Relaxed crystal structures

Mg3Sb2 (P-3m1), relaxed in HSEsol:
{"group": "P-3m1", "cell": {"a": 4.54, "c": 7.161}, "sites": [["Mg", "1a", 0, 0, 0], ["Mg", "2d", "1/3", "2/3", 0.3659], ["Sb", "2d", "1/3", "2/3", 0.773]]}

MgPo (P63mc), relaxed in HSEsol:
{"group": "P6_3mc", "cell": {"a": 4.69, "c": 7.578}, "sites": [["Mg", "2b", "1/3", "2/3", 0], ["Po", "2b", "1/3", "2/3", 0.3779]]}

Mg2Ge (Fm-3m), relaxed in HSEsol:
{"group": "Fm-3m", "cell": {"a": 6.341}, "sites": [["Mg", "8c", 0.25, 0.25, 0.25], ["Ge", "4a", 0, 0, 0]]}

Mg3BePo4 (I-42m), relaxed in HSEsol:
{"group": "I-42m", "cell": {"a": 6.428, "c": 12.751}, "sites": [["Be", "2a", 0, 0, 0], ["Mg", "2b", 0, 0, 0.5], ["Mg", "4d", 0, 0.5, 0.25], ["Po", "8i", 0.2267, 0.2267, 0.1156]]}

MgPo (F-43m), relaxed in HSEsol:
{"group": "F-43m", "cell": {"a": 6.613}, "sites": [["Mg", "4a", 0, 0, 0], ["Po", "4c", 0.25, 0.25, 0.25]]}

MgPo (P42/mnm), relaxed in HSEsol:
{"group": "P4_2/mnm", "cell": {"a": 7.976, "c": 4.742}, "sites": [["Mg", "4g", 0.3297, 0.6703, 0], ["Po", "4f", 0.3101, 0.3101, 0]]}

Mg3BePo4 (P-43m), relaxed in HSEsol:
{"group": "P-43m", "cell": {"a": 6.406}, "sites": [["Be", "1a", 0, 0, 0], ["Mg", "3c", 0, 0.5, 0.5], ["Po", "4e", 0.2301, 0.2301, 0.2301]]}

MgPo (P63mc), relaxed in HSEsol:
{"group": "P6_3mc", "cell": {"a": 4.688, "c": 15.16}, "sites": [["Mg", "2a", 0, 0, 0], ["Mg", "2b", "1/3", "2/3", 0.2505], ["Po", "2a", 0, 0, 0.1887], ["Po", "2b", "1/3", "2/3", 0.4392]]}

MgPo (Fm-3m), relaxed in HSEsol:
{"group": "Fm-3m", "cell": {"a": 6.077}, "sites": [["Mg", "4a", 0, 0, 0], ["Po", "4b", 0.5, 0.5, 0.5]]}
